Computed properties of YCd4SbSO3 (P4mm)

This crystal was modelled from YCd4AsO4 (P4/mmm; itself a randomly generated crystal) by replacing As by P, then replacing P by Sb, then replacing 25% of the O by S in an ordered pattern.

Structure relaxed by PBE in a DFT program. Relaxed separately: the machine-learned potential MACE-MPA-0.

Computing times, on virtual CPUs of a shared Intel Xeon (Granite Rapids) server
Method | k-points | One run
PBE | 6×6×4 | 1.7 min on 1 CPU
MACE-MPA-0 | n/a | under 1 s on 1 CPU
One run is the wall time to compute the 10-atom cell from scratch, at fixed geometry with those k-points, plus any analysis of its bands, orbitals and charges, which differs between methods.

A machine-learned potential finds that this structure, once disturbed, distorts and gains at least 155 meV per atom. The formation energy's elemental references include the S8 molecule.

The crystal is tetragonal (P4mm). Its primitive cell in extended XYZ format, in Å:
10
Lattice="-4.9134 0 0 0 -4.9134 0 0 0 8.3373" pbc="T T T"
S -2.457 -2.457 1.362
O -2.457 0 4.212
O 0 -2.457 4.212
O -2.457 -2.457 6.364
Sb 0 0 8.195
Y -2.457 -2.457 4.293
Cd 0 -2.457 2.016
Cd -2.457 0 2.016
Cd -2.457 0 6.592
Cd 0 -2.457 6.592

Y has 5 O at 2.07 to 2.46 Å.

Formation energy (eV/atom): PBE gives −1.011, MACE-MPA-0 gives −1.096
Volume per atom (Å³): PBE gives 20.13, MACE-MPA-0 gives 20.05

It has no band gap in PBE.

At 0 K, MACE-MPA-0 finds it unstable, with imaginary vibration at the zone centre (down to 52i cm⁻¹).